Relaxed surfaces of Pt3Hf (Pm-3m)

Miller indices refer to the conventional cell with roughly a = 4.0 Å. A slab's termination, or an adsorbate's site, needn't be the most stable one. Unless it was free, the lattice is the bulk crystal's, which may come from another functional.

A (111) slab (4 Hf and 12 Pt atoms), relaxed in RPBE:
16
Lattice="5.7407 0 0 2.8704 4.9716 0 0 0 22.0309" pbc="T T F"
Pt 1.463 0.845 7.499
Pt 4.277 0.845 7.499
Pt 2.87 3.282 7.499
Hf 5.741 3.314 7.604
Hf 2.87 1.657 9.71
Pt 5.741 1.655 9.856
Pt 4.303 4.144 9.856
Pt 7.178 4.144 9.856
Pt 2.87 0.003 12.175
Pt 1.437 2.485 12.175
Pt 4.303 2.485 12.175
Hf 0 0 12.321
Hf 5.741 3.314 14.427
Pt 1.407 0.812 14.532
Pt 4.334 0.812 14.532
Pt 2.87 3.347 14.532

A (111) slab with H added as an adsorbate (1 H, 12 Hf and 36 Pt atoms), relaxed in RPBE with the first 24 atoms held:
49
Lattice="8.6111 4.9716 0 0 9.9433 0 0 0 22.0309" pbc="T T F"
Pt 1.463 0.845 6.249
Pt 2.87 3.282 6.249
Pt 1.407 5.816 6.249
Pt 4.334 5.816 6.249
Pt 7.148 5.816 6.249
Pt 0 8.254 6.249
Pt 5.741 8.254 6.249
Pt 4.277 10.788 6.249
Pt 7.204 10.788 6.249
Hf 0 3.314 6.354
Hf 5.741 3.314 6.354
Hf 2.87 8.286 6.354
Hf 2.87 1.657 8.46
Hf 0 6.629 8.46
Hf 5.741 6.629 8.46
Pt 0 1.655 8.606
Pt 1.437 4.144 8.606
Pt 4.303 4.144 8.606
Pt 7.178 4.144 8.606
Pt 2.87 6.626 8.606
Pt 1.433 9.116 8.606
Pt 4.308 9.116 8.606
Pt 7.174 9.116 8.606
Pt 5.741 11.598 8.606
Pt 1.434 2.479 10.927
Pt 4.302 2.484 10.922
Pt 0 4.976 10.922
Pt 5.747 4.974 10.927
Pt 1.43 7.462 10.927
Pt 4.309 7.455 10.922
Pt 7.177 7.451 10.927
Pt 2.864 9.946 10.927
Pt 7.182 12.433 10.927
Hf 0 0 11.058
Hf 2.87 4.972 11.073
Hf 5.741 9.943 11.073
Hf 0 3.349 13.162
Hf 5.711 3.297 13.162
Hf 2.9 8.269 13.162
Pt 1.426 0.823 13.305
Pt 2.865 3.347 13.288
Pt 1.466 5.789 13.288
Pt 4.28 5.779 13.288
Pt 7.185 5.795 13.305
Pt 0 8.297 13.305
Pt 5.746 8.319 13.288
Pt 4.331 10.751 13.288
Pt 7.145 10.76 13.288
H 0 0 14.244

A (111) slab with H added as an adsorbate (1 H, 12 Hf and 36 Pt atoms), relaxed in RPBE with the first 24 atoms held:
49
Lattice="8.6111 4.9716 0 0 9.9433 0 0 0 22.0309" pbc="T T F"
Pt 1.463 0.845 6.249
Pt 2.87 3.282 6.249
Pt 1.407 5.816 6.249
Pt 4.334 5.816 6.249
Pt 7.148 5.816 6.249
Pt 0 8.254 6.249
Pt 5.741 8.254 6.249
Pt 4.277 10.788 6.249
Pt 7.204 10.788 6.249
Hf 0 3.314 6.354
Hf 5.741 3.314 6.354
Hf 2.87 8.286 6.354
Hf 2.87 1.657 8.46
Hf 0 6.629 8.46
Hf 5.741 6.629 8.46
Pt 0 1.655 8.606
Pt 1.437 4.144 8.606
Pt 4.303 4.144 8.606
Pt 7.178 4.144 8.606
Pt 2.87 6.626 8.606
Pt 1.433 9.116 8.606
Pt 4.308 9.116 8.606
Pt 7.174 9.116 8.606
Pt 5.741 11.598 8.606
Pt 1.433 2.477 10.927
Pt 0 4.968 10.923
Pt 5.76 4.97 10.935
Pt 1.436 7.447 10.921
Pt 7.179 7.448 10.927
Pt 4.311 7.452 10.924
Pt 2.851 9.941 10.935
Pt 4.3 12.423 10.924
Pt 7.175 12.418 10.921
Hf 2.875 4.964 11.069
Hf 0 9.932 11.066
Hf 5.736 9.936 11.069
Hf 0 3.351 13.158
Hf 2.884 8.263 13.171
Hf 5.727 13.234 13.17
Pt 2.873 3.343 13.285
Pt 1.468 5.769 13.285
Pt 4.282 5.779 13.284
Pt 7.173 5.767 13.306
Pt 0 8.274 13.257
Pt 5.738 8.314 13.285
Pt 1.438 10.739 13.307
Pt 7.144 10.741 13.285
Pt 4.33 10.75 13.284
H 0 1.086 14.345

A (111) slab with CO added as an adsorbate (1 C, 12 Hf, 1 O and 36 Pt atoms), relaxed in RPBE with the first 24 atoms held:
50
Lattice="8.6111 4.9716 0 0 9.9433 0 0 0 22.0309" pbc="T T F"
Pt 1.463 0.845 6.249
Pt 2.87 3.282 6.249
Pt 1.407 5.816 6.249
Pt 4.334 5.816 6.249
Pt 7.148 5.816 6.249
Pt 0 8.254 6.249
Pt 5.741 8.254 6.249
Pt 4.277 10.788 6.249
Pt 7.204 10.788 6.249
Hf 0 3.314 6.354
Hf 5.741 3.314 6.354
Hf 2.87 8.286 6.354
Hf 2.87 1.657 8.46
Hf 0 6.629 8.46
Hf 5.741 6.629 8.46
Pt 0 1.655 8.606
Pt 1.437 4.144 8.606
Pt 4.303 4.144 8.606
Pt 7.178 4.144 8.606
Pt 2.87 6.626 8.606
Pt 1.433 9.116 8.606
Pt 4.308 9.116 8.606
Pt 7.174 9.116 8.606
Pt 5.741 11.598 8.606
Pt 1.427 2.472 10.936
Pt 4.299 2.482 10.928
Pt 0 4.979 10.929
Pt 5.755 4.971 10.936
Pt 7.184 7.445 10.936
Pt 1.428 7.471 10.936
Pt 4.311 7.454 10.929
Pt 2.854 9.942 10.936
Pt 7.183 12.443 10.936
Hf 8.61 4.972 11.024
Hf 2.87 4.972 11.066
Hf 5.74 9.943 11.066
Hf 5.678 3.278 13.156
Hf 0 3.386 13.156
Hf 2.934 8.25 13.156
Pt 1.423 0.822 13.332
Pt 2.855 3.347 13.294
Pt 1.471 5.797 13.294
Pt 4.285 5.77 13.295
Pt 7.187 5.793 13.327
Pt 5.756 8.319 13.294
Pt 4.326 10.742 13.294
Pt 7.14 10.768 13.294
Pt 8.61 13.27 13.33
C 0.004 9.941 14.696
O 0.002 9.942 15.893

A (111) slab with CO added as an adsorbate (1 C, 12 Hf, 1 O and 36 Pt atoms), relaxed in RPBE with the first 24 atoms held:
50
Lattice="8.6111 4.9716 0 0 9.9433 0 0 0 22.0309" pbc="T T F"
Pt 1.463 0.845 6.249
Pt 2.87 3.282 6.249
Pt 1.407 5.816 6.249
Pt 4.334 5.816 6.249
Pt 7.148 5.816 6.249
Pt 0 8.254 6.249
Pt 5.741 8.254 6.249
Pt 4.277 10.788 6.249
Pt 7.204 10.788 6.249
Hf 0 3.314 6.354
Hf 5.741 3.314 6.354
Hf 2.87 8.286 6.354
Hf 2.87 1.657 8.46
Hf 0 6.629 8.46
Hf 5.741 6.629 8.46
Pt 0 1.655 8.606
Pt 1.437 4.144 8.606
Pt 4.303 4.144 8.606
Pt 7.178 4.144 8.606
Pt 2.87 6.626 8.606
Pt 1.433 9.116 8.606
Pt 4.308 9.116 8.606
Pt 7.174 9.116 8.606
Pt 5.741 11.598 8.606
Pt 1.424 2.469 10.937
Pt 0 4.968 10.923
Pt 5.773 4.968 10.944
Pt 7.187 7.44 10.937
Pt 1.438 7.45 10.924
Pt 4.316 7.45 10.93
Pt 2.838 9.94 10.944
Pt 4.296 12.422 10.93
Pt 7.173 12.422 10.924
Hf 0 9.925 11.032
Hf 2.877 4.961 11.061
Hf 5.734 9.932 11.061
Hf 0 3.396 13.152
Pt 0 8.265 13.241
Hf 2.906 8.254 13.167
Hf 5.705 13.225 13.167
Pt 2.866 3.346 13.292
Pt 1.475 5.779 13.282
Pt 4.286 5.773 13.291
Pt 5.745 8.317 13.292
Pt 4.325 10.745 13.291
Pt 7.136 10.751 13.282
Pt 7.175 5.779 13.354
Pt 1.436 10.75 13.354
C 0 0.768 14.81
O 0 0.778 15.997

A (111) slab with CO added as an adsorbate (1 C, 12 Hf, 1 O and 36 Pt atoms), relaxed in RPBE with the first 24 atoms held:
50
Lattice="8.6111 4.9716 0 0 9.9433 0 0 0 22.0309" pbc="T T F"
Pt 1.463 0.845 6.249
Pt 2.87 3.282 6.249
Pt 1.407 5.816 6.249
Pt 4.334 5.816 6.249
Pt 7.148 5.816 6.249
Pt 0 8.254 6.249
Pt 5.741 8.254 6.249
Pt 4.277 10.788 6.249
Pt 7.204 10.788 6.249
Hf 0 3.314 6.354
Hf 5.741 3.314 6.354
Hf 2.87 8.286 6.354
Hf 2.87 1.657 8.46
Hf 0 6.629 8.46
Hf 5.741 6.629 8.46
Pt 0 1.655 8.606
Pt 1.437 4.144 8.606
Pt 4.303 4.144 8.606
Pt 7.178 4.144 8.606
Pt 2.87 6.626 8.606
Pt 1.433 9.116 8.606
Pt 4.308 9.116 8.606
Pt 7.174 9.116 8.606
Pt 5.741 11.598 8.606
Pt 4.285 2.474 10.924
Pt 0.012 4.965 10.925
Pt 5.734 4.975 10.916
Pt 1.437 7.451 10.924
Pt 4.306 7.471 10.924
Pt 7.171 7.463 10.924
Pt 7.175 12.421 10.917
Pt 1.404 2.436 10.977
Hf 8.582 4.955 11.025
Pt 2.811 9.941 10.977
Hf 2.867 4.967 11.057
Hf 5.736 9.943 11.056
Hf 5.738 3.313 13.163
Pt 7.188 5.786 13.238
Hf 2.922 8.254 13.165
Hf 8.609 8.346 13.166
Pt 8.605 13.276 13.238
Pt 2.907 3.384 13.285
Pt 1.478 5.798 13.283
Pt 4.293 5.799 13.271
Pt 5.761 8.324 13.284
Pt 4.385 10.769 13.284
Pt 7.169 10.761 13.271
Pt 1.533 0.885 13.446
C 1.313 10.695 15.295
O 1.181 10.614 16.444
